Relaxed crystal structures

Ba15CdZr12Ti4O48 (Cm), relaxed in r2SCANh:
{"group": "Cm", "cell": {"a": 20.297, "b": 11.698, "c": 11.697, "beta": 124.9}, "sites": [["Ba", "2a", 0, 0, 0], ["Ba", "2a", 0.0008, 0, 0.4932], ["Ba", "2a", 0.2458, 0, 0.2401], ["Ba", "2a", 0.2468, 0, 0.7417], ["Ba", "2a", 0.4971, 0, 0.9902], ["Ba", "2a", 0.4992, 0, 0.4941], ["Ba", "2a", 0.7446, 0, 0.7417], ["Ba", "4b", 0.2459, 0.251, 0.9914], ["Ba", "4b", 0.2472, 0.2502, 0.4908], ["Ba", "4b", 0.4979, 0.2484, 0.7418], ["Ba", "4b", 0.4982, 0.2515, 0.2418], ["Cd", "2a", 0.7899, 0, 0.3128], ["Zr", "2a", 0.1254, 0, 0.8698], ["Zr", "2a", 0.3746, 0, 0.6189], ["Zr", "2a", 0.6255, 0, 0.3625], ["Zr", "2a", 0.8712, 0, 0.1175], ["Zr", "4b", 0.1212, 0.2521, 0.6151], ["Zr", "4b", 0.1221, 0.2528, 0.1159], ["Zr", "4b", 0.3711, 0.248, 0.8679], ["Zr", "4b", 0.3708, 0.249, 0.3648], ["Ti", "2a", 0.1264, 0, 0.3711], ["Ti", "2a", 0.376, 0, 0.1222], ["Ti", "2a", 0.626, 0, 0.8762], ["Ti", "2a", 0.8787, 0, 0.6325], ["O", "2a", 0.2393, 0, 0.4794], ["O", "2a", 0.2471, 0, 0.9863], ["O", "2a", 0.4881, 0, 0.2371], ["O", "2a", 0.4962, 0, 0.742], ["O", "2a", 0.7371, 0, 0.9705], ["O", "2a", 0.7475, 0, 0.4642], ["O", "2a", 0.9897, 0, 0.7407], ["O", "2a", 0.9937, 0, 0.2431], ["O", "4b", 0.1082, 0.3719, 0.2282], ["O", "4b", 0.116, 0.1245, 0.7336], ["O", "4b", 0.1171, 0.3778, 0.7366], ["O", "4b", 0.1178, 0.1207, 0.2398], ["O", "4b", 0.1186, 0.3775, 0.9791], ["O", "4b", 0.1213, 0.1256, 0.9897], ["O", "4b", 0.1216, 0.1204, 0.4847], ["O", "4b", 0.1244, 0.3763, 0.4902], ["O", "4b", 0.2445, 0.248, 0.245], ["O", "4b", 0.2452, 0.2493, 0.7418], ["O", "4b", 0.3596, 0.3805, 0.2359], ["O", "4b", 0.3653, 0.3814, 0.7287], ["O", "4b", 0.3672, 0.122, 0.2303], ["O", "4b", 0.3667, 0.1261, 0.7349], ["O", "4b", 0.3689, 0.3736, 0.9911], ["O", "4b", 0.3703, 0.1249, 0.4888], ["O", "4b", 0.3722, 0.1209, 0.9934], ["O", "4b", 0.3749, 0.3783, 0.4959], ["O", "4b", 0.4943, 0.2542, 0.9813], ["O", "4b", 0.4949, 0.2491, 0.4795]]}

Ba15Zr12Ti4SnO48 (R3m), relaxed in r2SCANh:
{"group": "R3m", "cell": {"a": 11.723, "c": 28.809}, "sites": [["Ba", "3a", 0, 0, 0], ["Ba", "3a", 0, 0, 0.2465], ["Ba", "3a", 0, 0, 0.4985], ["Ba", "9b", 0.1644, 0.8356, 0.5803], ["Ba", "9b", 0.1646, 0.8354, 0.0799], ["Ba", "9b", 0.168, 0.832, 0.3299], ["Ba", "9b", 0.1689, 0.8311, 0.8297], ["Zr", "9b", 0.1654, 0.8346, 0.7051], ["Zr", "9b", 0.1659, 0.8341, 0.4532], ["Zr", "9b", 0.1683, 0.8317, 0.2052], ["Zr", "9b", 0.1689, 0.8311, 0.956], ["Ti", "3a", 0, 0, 0.1228], ["Ti", "3a", 0, 0, 0.3736], ["Ti", "3a", 0, 0, 0.6259], ["Ti", "3a", 0, 0, 0.8785], ["Sn", "3a", 0, 0, 0.773], ["O", "9b", 0.0794, 0.9206, 0.4106], ["O", "9b", 0.0799, 0.9201, 0.1602], ["O", "9b", 0.0799, 0.9201, 0.9094], ["O", "9b", 0.0818, 0.9182, 0.6578], ["O", "9b", 0.2514, 0.7486, 0.2459], ["O", "9b", 0.252, 0.748, 0.7461], ["O", "9b", 0.2521, 0.7479, 0.9967], ["O", "9b", 0.2554, 0.7446, 0.4921], ["O", "18c", 0.0008, 0.2509, 0.4955], ["O", "18c", 0.0752, 0.4066, 0.4113], ["O", "18c", 0.0845, 0.4162, 0.9116], ["O", "18c", 0.0855, 0.417, 0.6611]]}

Ba15PbZr12Ti4O48 (R3m), relaxed in r2SCANh:
{"group": "R3m", "cell": {"a": 11.724, "c": 28.786}, "sites": [["Ba", "3a", 0, 0, 0], ["Ba", "3a", 0, 0, 0.2477], ["Ba", "3a", 0, 0, 0.4991], ["Ba", "9b", 0.1652, 0.8348, 0.0809], ["Ba", "9b", 0.1651, 0.8349, 0.5811], ["Ba", "9b", 0.1677, 0.8323, 0.331], ["Ba", "9b", 0.1678, 0.8322, 0.8308], ["Pb", "3a", 0, 0, 0.7659], ["Zr", "9b", 0.1664, 0.8336, 0.706], ["Zr", "9b", 0.1667, 0.8333, 0.4549], ["Zr", "9b", 0.1684, 0.8316, 0.2061], ["Zr", "9b", 0.1689, 0.8311, 0.9566], ["Ti", "3a", 0, 0, 0.1245], ["Ti", "3a", 0, 0, 0.3748], ["Ti", "3a", 0, 0, 0.6267], ["Ti", "3a", 0, 0, 0.8778], ["O", "9b", 0.0798, 0.9202, 0.1609], ["O", "9b", 0.0796, 0.9204, 0.4112], ["O", "9b", 0.0797, 0.9203, 0.9105], ["O", "9b", 0.0813, 0.9187, 0.6592], ["O", "9b", 0.2514, 0.7486, 0.2467], ["O", "9b", 0.2517, 0.7483, 0.7468], ["O", "9b", 0.252, 0.748, 0.9973], ["O", "9b", 0.2537, 0.7463, 0.4945], ["O", "18c", 0.0797, 0.4114, 0.4122], ["O", "18c", 0.0832, 0.4161, 0.1626], ["O", "18c", 0.0845, 0.416, 0.9123], ["O", "18c", 0.0847, 0.4164, 0.6621]]}

Ba16HfZr12Ti3O48 (I4mm), relaxed in r2SCANh:
{"group": "I4mm", "cell": {"a": 11.749, "c": 16.639}, "sites": [["Ba", "8d", 0.2491, 0, 0], ["Ba", "8d", 0.2499, 0, 0.2497], ["Ba", "8d", 0.2527, 0, 0.4984], ["Ba", "8d", 0.2529, 0, 0.7513], ["Hf", "2a", 0, 0, 0.6246], ["Zr", "2a", 0, 0, 0.3732], ["Zr", "2a", 0, 0, 0.8759], ["Zr", "4b", 0, 0.5, 0.1272], ["Zr", "8c", 0.2486, 0.2486, 0.1241], ["Zr", "8c", 0.25, 0.25, 0.3742], ["Ti", "2a", 0, 0, 0.1251], ["Ti", "4b", 0, 0.5, 0.3779], ["O", "2a", 0, 0, 0.0035], ["O", "2a", 0, 0, 0.2442], ["O", "2a", 0, 0, 0.4986], ["O", "2a", 0, 0, 0.7497], ["O", "4b", 0, 0.5, 0.2508], ["O", "4b", 0, 0.5, 0.4924], ["O", "8c", 0.1203, 0.1203, 0.1241], ["O", "8c", 0.1252, 0.1252, 0.3732], ["O", "8c", 0.1253, 0.1253, 0.8743], ["O", "8c", 0.1256, 0.1256, 0.624], ["O", "8c", 0.2493, 0.2493, 0.249], ["O", "8c", 0.2494, 0.2494, 0.9986], ["O", "16e", 0.1208, 0.3792, 0.3734], ["O", "16e", 0.1241, 0.3746, 0.1223]]}

Ba15SrZr12Ti4O48 (Cm), relaxed in r2SCANh:
{"group": "Cm", "cell": {"a": 20.289, "b": 11.717, "c": 11.724, "beta": 125.27}, "sites": [["Ba", "2a", 0, 0, 0], ["Ba", "2a", 0.0005, 0, 0.5007], ["Ba", "2a", 0.2499, 0, 0.7494], ["Ba", "2a", 0.2508, 0, 0.2514], ["Ba", "2a", 0.4998, 0, 0.5001], ["Ba", "2a", 0.501, 0, 0.0013], ["Ba", "2a", 0.7508, 0, 0.7513], ["Ba", "4b", 0.0002, 0.2499, 0.2494], ["Ba", "4b", 0.0005, 0.25, 0.7499], ["Ba", "4b", 0.2503, 0.2496, 0.4994], ["Ba", "4b", 0.2504, 0.2508, 0.9999], ["Sr", "2a", 0.7503, 0, 0.2578], ["Zr", "2a", 0.1264, 0, 0.3742], ["Zr", "2a", 0.3769, 0, 0.1247], ["Zr", "2a", 0.6274, 0, 0.8762], ["Zr", "2a", 0.8766, 0, 0.624], ["Zr", "4b", 0.1246, 0.2476, 0.6249], ["Zr", "4b", 0.125, 0.2533, 0.1251], ["Zr", "4b", 0.3742, 0.2484, 0.3744], ["Zr", "4b", 0.3746, 0.2525, 0.875], ["Ti", "2a", 0.1278, 0, 0.8818], ["Ti", "2a", 0.3773, 0, 0.6319], ["Ti", "2a", 0.6276, 0, 0.3812], ["Ti", "2a", 0.8763, 0, 0.1323], ["O", "2a", 0.0013, 0, 0.7465], ["O", "2a", 0.2438, 0, 0.991], ["O", "2a", 0.2519, 0, 0.4988], ["O", "2a", 0.494, 0, 0.7399], ["O", "2a", 0.5019, 0, 0.2474], ["O", "2a", 0.7438, 0, 0.4886], ["O", "2a", 0.7523, 0, 0.0002], ["O", "2a", 0.994, 0, 0.2404], ["O", "4b", 0.123, 0.1261, 0.4937], ["O", "4b", 0.1232, 0.3744, 0.9942], ["O", "4b", 0.1238, 0.1199, 0.9902], ["O", "4b", 0.1243, 0.1223, 0.7487], ["O", "4b", 0.1238, 0.1244, 0.2445], ["O", "4b", 0.1236, 0.3762, 0.7445], ["O", "4b", 0.1239, 0.3801, 0.4897], ["O", "4b", 0.1257, 0.3793, 0.2486], ["O", "4b", 0.2491, 0.2499, 0.743], ["O", "4b", 0.2491, 0.2529, 0.2423], ["O", "4b", 0.3701, 0.3783, 0.4886], ["O", "4b", 0.3727, 0.1238, 0.9934], ["O", "4b", 0.3731, 0.1265, 0.2437], ["O", "4b", 0.3732, 0.3734, 0.7431], ["O", "4b", 0.3743, 0.1195, 0.7406], ["O", "4b", 0.3735, 0.123, 0.4975], ["O", "4b", 0.3737, 0.3774, 0.9978], ["O", "4b", 0.3739, 0.3809, 0.2406], ["O", "4b", 0.4993, 0.2494, 0.9945], ["O", "4b", 0.4989, 0.2509, 0.4945]]}

Ba15MgZr12Ti4O48 (Cm), relaxed in r2SCANh:
{"group": "Cm", "cell": {"a": 20.338, "b": 11.695, "c": 11.688, "beta": 124.93}, "sites": [["Ba", "2a", 0, 0, 0], ["Ba", "2a", 0.0002, 0, 0.5015], ["Ba", "2a", 0.2461, 0, 0.7478], ["Ba", "2a", 0.5013, 0, 0.0067], ["Ba", "2a", 0.5086, 0, 0.5067], ["Ba", "2a", 0.7468, 0, 0.2468], ["Ba", "2a", 0.7481, 0, 0.7497], ["Ba", "4b", 0.0007, 0.2506, 0.2513], ["Ba", "4b", 0.2469, 0.2495, 0.9992], ["Ba", "4b", 0.2483, 0.2485, 0.4983], ["Ba", "4b", 0.499, 0.2511, 0.75], ["Mg", "2a", 0.3197, 0, 0.3351], ["Zr", "2a", 0.129, 0, 0.376], ["Zr", "2a", 0.3729, 0, 0.126], ["Zr", "2a", 0.6259, 0, 0.8788], ["Zr", "2a", 0.876, 0, 0.6282], ["Zr", "4b", 0.1225, 0.2487, 0.623], ["Zr", "4b", 0.124, 0.2446, 0.1231], ["Zr", "4b", 0.3713, 0.2531, 0.3716], ["Zr", "4b", 0.3727, 0.2513, 0.876], ["Ti", "2a", 0.1276, 0, 0.8804], ["Ti", "2a", 0.3772, 0, 0.6362], ["Ti", "2a", 0.6285, 0, 0.3757], ["Ti", "2a", 0.8779, 0, 0.127], ["O", "2a", 0.2378, 0, 0.9789], ["O", "2a", 0.2485, 0, 0.5029], ["O", "2a", 0.4891, 0, 0.7394], ["O", "2a", 0.4941, 0, 0.2529], ["O", "2a", 0.7408, 0, 0.4898], ["O", "2a", 0.7473, 0, 0.9997], ["O", "2a", 0.9886, 0, 0.2402], ["O", "2a", 0.9967, 0, 0.7502], ["O", "4b", 0.1147, 0.1292, 0.245], ["O", "4b", 0.1182, 0.1211, 0.7471], ["O", "4b", 0.1179, 0.3756, 0.9958], ["O", "4b", 0.1191, 0.1235, 0.4954], ["O", "4b", 0.1189, 0.1237, 0.9877], ["O", "4b", 0.1189, 0.3808, 0.2514], ["O", "4b", 0.1197, 0.3745, 0.7467], ["O", "4b", 0.1228, 0.3785, 0.4965], ["O", "4b", 0.2451, 0.2613, 0.2494], ["O", "4b", 0.2465, 0.2472, 0.7494], ["O", "4b", 0.3582, 0.1143, 0.2483], ["O", "4b", 0.3661, 0.116, 0.4913], ["O", "4b", 0.3683, 0.3749, 0.7462], ["O", "4b", 0.3697, 0.1279, 0.0023], ["O", "4b", 0.3712, 0.1207, 0.7428], ["O", "4b", 0.3713, 0.3728, 0.5], ["O", "4b", 0.3711, 0.3763, 0.2422], ["O", "4b", 0.3708, 0.3799, 0.0006], ["O", "4b", 0.4952, 0.2464, 0.4936], ["O", "4b", 0.4958, 0.2486, 0.9969]]}

Ba16Zr12Ti3SiO48 (I4mm), relaxed in r2SCANh:
{"group": "I4mm", "cell": {"a": 11.673, "c": 16.558}, "sites": [["Ba", "8d", 0.2483, 0, 0], ["Ba", "8d", 0.248, 0, 0.2513], ["Ba", "8d", 0.2496, 0, 0.5001], ["Ba", "8d", 0.2498, 0, 0.7508], ["Zr", "2a", 0, 0, 0.1264], ["Zr", "2a", 0, 0, 0.6193], ["Zr", "4b", 0, 0.5, 0.3735], ["Zr", "8c", 0.2469, 0.2469, 0.3765], ["Zr", "8c", 0.25, 0.25, 0.1265], ["Ti", "2a", 0, 0, 0.8719], ["Ti", "4b", 0, 0.5, 0.1229], ["Si", "2a", 0, 0, 0.3737], ["O", "2a", 0, 0, 0.0016], ["O", "2a", 0, 0, 0.2641], ["O", "2a", 0, 0, 0.493], ["O", "2a", 0, 0, 0.7575], ["O", "4b", 0, 0.5, 0.0074], ["O", "4b", 0, 0.5, 0.2498], ["O", "8c", 0.114, 0.114, 0.3772], ["O", "8c", 0.1222, 0.1222, 0.8771], ["O", "8c", 0.1245, 0.1245, 0.6278], ["O", "8c", 0.125, 0.125, 0.1289], ["O", "8c", 0.2493, 0.2493, 0.2523], ["O", "8c", 0.249, 0.249, 0.5018], ["O", "16e", 0.121, 0.3787, 0.6271], ["O", "16e", 0.1245, 0.374, 0.3785]]}

Ba4Zr3TiO12 (R3m), no spin, relaxed in r2SCANh:
{"group": "R3m", "cell": {"a": 11.725, "c": 7.183}, "sites": [["Ba", "3a", 0, 0, 0.5], ["Ba", "9b", 0.8331, 0.1669, 0.1646], ["Zr", "9b", 0.1681, 0.8319, 0.3315], ["Ti", "3a", 0, 0, 0.0067], ["O", "9b", 0.0799, 0.9201, 0.1535], ["O", "9b", 0.9185, 0.0815, 0.8307], ["O", "18c", -0.0012, 0.2494, 0.4915]]}
